Relaxed structures from a DFT study of these cases:
- pseudomorphic Al on Fe(100)
- Al (Fm-3m)

They can include metastable forms and reference structures, such as a clean host or a free molecule. Learned potentials proposed many of the starting structures, and made any amorphous part.

Whole layers (AlFe10, net moment 26.4 μB), relaxed in r2SCAN+rVV10 with the first 2 atoms held:
11
Lattice="2.8548 0 0 0 2.8548 0 0 0 34.8" pbc="T T F"
Fe 0 0 2
Fe 1.427 1.427 3.427
Fe 0 0 4.867
Fe 1.427 1.427 6.295
Fe 0 0 7.72
Fe 1.427 1.427 9.146
Fe 0 0 10.57
Fe 1.427 1.427 11.991
Fe 0 0 13.444
Fe 1.427 1.427 14.811
Al 0 0 16.214

Whole layers (AlFe10, net moment 21.3 μB), relaxed in PBEsol with the first 2 atoms held:
11
Lattice="2.7866 0 0 0 2.7866 0 0 0 33.9686" pbc="T T F"
Fe 0 0 1.952
Fe 1.393 1.393 3.346
Fe 0 0 4.764
Fe 1.393 1.393 6.155
Fe 0 0 7.546
Fe 1.393 1.393 8.941
Fe 0 0 10.338
Fe 1.393 1.393 11.714
Fe 0 0 13.129
Fe 1.393 1.393 14.493
Al 0 0 15.886

Whole layers (AlFe10, net moment 22 μB), relaxed in rev-vdW-DF2 with the first 2 atoms held:
11
Lattice="2.8129 0 0 0 2.8129 0 0 0 34.2891" pbc="T T F"
Fe 0 0 1.971
Fe 1.406 1.406 3.377
Fe 0 0 4.815
Fe 1.406 1.406 6.226
Fe 0 0 7.626
Fe 1.406 1.406 9.035
Fe 0 0 10.444
Fe 1.406 1.406 11.834
Fe 0 0 13.264
Fe 1.406 1.406 14.644
Al 0 0 16.036

Whole layers (AlFe10, net moment 23.6 μB), relaxed in RPBE with the first 2 atoms held:
11
Lattice="2.8608 0 0 0 2.8608 0 0 0 34.8731" pbc="T T F"
Fe 0 0 2.004
Fe 1.43 1.43 3.435
Fe 0 0 4.912
Fe 1.43 1.43 6.364
Fe 0 0 7.798
Fe 1.43 1.43 9.238
Fe 0 0 10.674
Fe 1.43 1.43 12.1
Fe 0 0 13.57
Fe 1.43 1.43 14.97
Al 0 0 16.383

Whole layers (Al2Fe10, net moment 21.1 μB), relaxed in PBEsol with the first 2 atoms held:
12
Lattice="2.7866 0 0 0 2.7866 0 0 0 33.9686" pbc="T T F"
Fe 0 0 1.952
Fe 1.393 1.393 3.346
Fe 0 0 4.765
Fe 1.393 1.393 6.157
Fe 0 0 7.548
Fe 1.393 1.393 8.941
Fe 0 0 10.341
Fe 1.393 1.393 11.72
Fe 0 0 13.136
Fe 1.393 1.393 14.46
Al 0 0 15.972
Al 1.393 1.393 18.106

Whole layers (Al2Fe10, net moment 21.8 μB), relaxed in rev-vdW-DF2 with the first 2 atoms held:
12
Lattice="2.8129 0 0 0 2.8129 0 0 0 34.2891" pbc="T T F"
Fe 0 0 1.971
Fe 1.406 1.406 3.377
Fe 0 0 4.816
Fe 1.406 1.406 6.227
Fe 0 0 7.629
Fe 1.406 1.406 9.036
Fe 0 0 10.447
Fe 1.406 1.406 11.839
Fe 0 0 13.268
Fe 1.406 1.406 14.614
Al 0 0 16.117
Al 1.406 1.406 18.271

Whole layers (Al2Fe10, net moment 23.7 μB), relaxed in RPBE with the first 2 atoms held:
12
Lattice="2.8608 0 0 0 2.8608 0 0 0 34.8731" pbc="T T F"
Fe 0 0 2.004
Fe 1.43 1.43 3.435
Fe 0 0 4.913
Fe 1.43 1.43 6.364
Fe 0 0 7.799
Fe 1.43 1.43 9.237
Fe 0 0 10.674
Fe 1.43 1.43 12.102
Fe 0 0 13.572
Fe 1.43 1.43 14.956
Al 0 0 16.46
Al 1.43 1.43 18.564

Whole layers (Al2Fe10, net moment 26.5 μB), relaxed in r2SCAN+rVV10 with the first 2 atoms held:
12
Lattice="2.8548 0 0 0 2.8548 0 0 0 34.8" pbc="T T F"
Fe 0 0 2
Fe 1.427 1.427 3.427
Fe 0 0 4.868
Fe 1.427 1.427 6.297
Fe 0 0 7.725
Fe 1.427 1.427 9.152
Fe 2.854 2.854 10.577
Fe 1.427 1.427 11.999
Fe 2.854 2.854 13.453
Fe 1.427 1.427 14.807
Al 2.854 2.854 16.267
Al 1.427 1.427 18.274

Whole layers (Al3Fe10, net moment 21.2 μB), relaxed in PBEsol with the first 2 atoms held:
13
Lattice="2.7866 0 0 0 2.7866 0 0 0 33.9686" pbc="T T F"
Fe 0 0 1.952
Fe 1.393 1.393 3.346
Fe 0 0 4.766
Fe 1.393 1.393 6.159
Fe 0 0 7.55
Fe 1.393 1.393 8.944
Fe 0 0 10.345
Fe 1.393 1.393 11.724
Fe 0 0 13.139
Fe 1.393 1.393 14.47
Al 0 0 15.978
Al 1.393 1.393 18.115
Al 0 0 20.228

Whole layers (Al3Fe10, net moment 21.9 μB), relaxed in rev-vdW-DF2 with the first 2 atoms held:
13
Lattice="2.8129 0 0 0 2.8129 0 0 0 34.2891" pbc="T T F"
Fe 0 0 1.971
Fe 1.406 1.406 3.377
Fe 0 0 4.815
Fe 1.406 1.406 6.227
Fe 0 0 7.627
Fe 1.406 1.406 9.034
Fe 0 0 10.446
Fe 1.406 1.406 11.837
Fe 0 0 13.265
Fe 1.406 1.406 14.617
Al 0 0 16.117
Al 1.406 1.406 18.265
Al 0 0 20.405

Whole layers (Al3Fe10, net moment 23.4 μB), relaxed in RPBE with the first 2 atoms held:
13
Lattice="2.8608 0 0 0 2.8608 0 0 0 34.8731" pbc="T T F"
Fe 0 0 2.004
Fe 1.43 1.43 3.435
Fe 0 0 4.912
Fe 1.43 1.43 6.362
Fe 0 0 7.798
Fe 1.43 1.43 9.234
Fe 0 0 10.671
Fe 1.43 1.43 12.098
Fe 0 0 13.559
Fe 1.43 1.43 14.943
Al 0 0 16.448
Al 1.43 1.43 18.576
Al 0 0 20.689

Whole layers (Al3Fe10, net moment 26.4 μB), relaxed in r2SCAN+rVV10 with the first 2 atoms held:
13
Lattice="2.8548 0 0 0 2.8548 0 0 0 34.8" pbc="T T F"
Fe 0 0 2
Fe 1.427 1.427 3.427
Fe 0 0 4.866
Fe 1.427 1.427 6.294
Fe 0 0 7.72
Fe 1.427 1.427 9.145
Fe 0 0 10.568
Fe 1.427 1.427 11.986
Fe 0 0 13.44
Fe 1.427 1.427 14.798
Al 0 0 16.227
Al 1.427 1.427 18.17
Al 0 0 20.112

Whole layers (AlFe10, net moment 21 μB), relaxed in r2SCAN+rVV10 with the first 2 atoms held:
11
Lattice="2.8548 0 0 0 2.8548 0 0 0 34.8" pbc="T T F"
Fe 0 0 2
Fe 1.427 1.427 3.427
Fe 0 0 4.866
Fe 1.427 1.427 6.299
Fe 0 2.854 7.728
Fe 1.427 1.427 9.146
Fe 0 2.854 10.581
Fe 1.427 1.426 12.016
Fe 2.854 2.852 13.376
Al 1.429 1.427 14.922
Fe 0.036 0.035 16.573

Whole layers (AlFe10, net moment 21.3 μB), relaxed in PBEsol with the first 2 atoms held:
11
Lattice="2.7866 0 0 0 2.7866 0 0 0 33.9686" pbc="T T F"
Fe 0 0 1.952
Fe 1.393 1.393 3.346
Fe 0 0 4.759
Fe 1.393 1.393 6.155
Fe 0 0 7.534
Fe 1.393 1.393 8.943
Fe 0 0 10.313
Fe 1.393 1.393 11.741
Fe 0 0 13.038
Al 1.393 1.393 14.57
Fe 0 0 16.17

Whole layers (AlFe10, net moment 21.9 μB), relaxed in rev-vdW-DF2 with the first 2 atoms held:
11
Lattice="2.8129 0 0 0 2.8129 0 0 0 34.2891" pbc="T T F"
Fe 0 0 1.971
Fe 1.406 1.406 3.377
Fe 0 0 4.813
Fe 1.406 1.406 6.222
Fe 0 0 7.615
Fe 1.406 1.406 9.036
Fe 0 0 10.417
Fe 1.406 1.406 11.859
Fe 0 0 13.167
Al 1.406 1.406 14.696
Fe 0 0 16.308

Whole layers (AlFe10, net moment 23.5 μB), relaxed in RPBE with the first 2 atoms held:
11
Lattice="2.8608 0 0 0 2.8608 0 0 0 34.8731" pbc="T T F"
Fe 0 0 2.004
Fe 1.43 1.43 3.435
Fe 0 0 4.911
Fe 1.43 1.43 6.356
Fe 0 0 7.792
Fe 1.43 1.43 9.232
Fe 0 0 10.652
Fe 1.43 1.43 12.12
Fe 0 0 13.465
Al 1.43 1.43 14.99
Fe 0 0 16.622
